Relaxed structures: Fm-3m Al(100) on P-4m2 InGaAs2(112) [zincblende (110)]

6 cells of Al(100) on 1 of InGaAs2(112), with [011] along [1-10]; the film is strained by +3.8% and −1.4% in the plane and −1.1% along its normal. The learned potential PET-MAD placed the film on the substrate, for up to three pairs of terminations. DFT then relaxed up to 6 Å on each side of the interface, with the rest of the substrate held and the rest of the film rigid, and the same atoms of each slab alone.

The slab of P-4m2 InGaAs2(112) [zincblende (110)] alone (22 As, 11 Ga and 11 In atoms), relaxed in r2SCAN+rVV10:
44
Lattice="5.8388 0 0 0 8.3214 0 0 0 34.56" pbc="T T F"
As 4.31 1.678 6.553
As 4.081 6.077 6.714
In 5.426 3.92 7.292
Ga 5.42 8.002 7.358
In 2.943 1.801 8.828
Ga 2.927 5.968 8.904
As 1.466 7.96 8.894
As 1.476 3.971 9.063
As 4.37 5.916 10.945
As 4.333 1.921 11.087
Ga 5.822 3.903 11.058
In 5.821 8.094 11.063
As 1.46 3.852 13.034
Ga 2.919 1.857 13.117
In 2.919 6.018 13.117
As 1.46 8.183 13.201
As 4.379 1.804 15.114
In 0 3.969 15.198
Ga 0 8.13 15.198
As 4.379 6.135 15.281
As 1.46 8.077 17.194
In 2.919 1.921 17.278
Ga 2.919 6.082 17.278
As 1.46 4.086 17.362
As 4.379 6.028 19.274
As 4.379 2.038 19.442
Ga 0 4.033 19.358
In 0 8.194 19.358
Ga 2.919 1.985 21.438
As 1.46 3.98 21.354
In 2.919 6.145 21.438
As 1.46 8.311 21.522
As 4.331 1.912 23.476
In 5.814 4.065 23.49
Ga 5.829 8.259 23.498
As 4.375 6.253 23.611
As 1.466 8.181 25.5
As 1.474 4.197 25.647
Ga 2.934 6.197 25.649
In 2.938 2.022 25.736
Ga 5.423 4.154 27.168
In 5.41 8.239 27.272
As 4.082 6.068 27.841
As 4.309 2.166 28

The strained slab of Fm-3m Al(100) alone (36 Al atoms), relaxed in r2SCAN+rVV10:
36
Lattice="5.8388 0 0 0 8.3214 0 0 0 23.04" pbc="T T F"
Al 0.92 1.805 6.52
Al 3.84 1.805 6.52
Al 0.92 4.579 6.52
Al 3.84 4.579 6.52
Al 0.92 7.353 6.52
Al 3.84 7.353 6.52
Al 2.38 0.418 8.533
Al 5.3 0.418 8.533
Al 2.38 3.192 8.533
Al 5.3 3.192 8.533
Al 2.38 5.966 8.533
Al 5.3 5.966 8.533
Al 0.92 1.806 10.539
Al 3.84 1.806 10.539
Al 0.92 4.58 10.539
Al 3.84 4.58 10.539
Al 0.92 7.353 10.539
Al 3.84 7.353 10.539
Al 2.38 0.42 12.52
Al 5.3 0.42 12.52
Al 2.38 3.194 12.52
Al 5.3 3.194 12.52
Al 2.38 5.968 12.52
Al 5.3 5.968 12.52
Al 0.92 1.804 14.512
Al 3.84 1.804 14.512
Al 0.92 4.578 14.512
Al 3.84 4.578 14.512
Al 0.92 7.351 14.512
Al 3.84 7.351 14.512
Al 2.379 0.417 16.524
Al 5.298 0.417 16.524
Al 2.379 3.19 16.524
Al 5.298 3.19 16.524
Al 2.379 5.964 16.524
Al 5.298 5.964 16.524
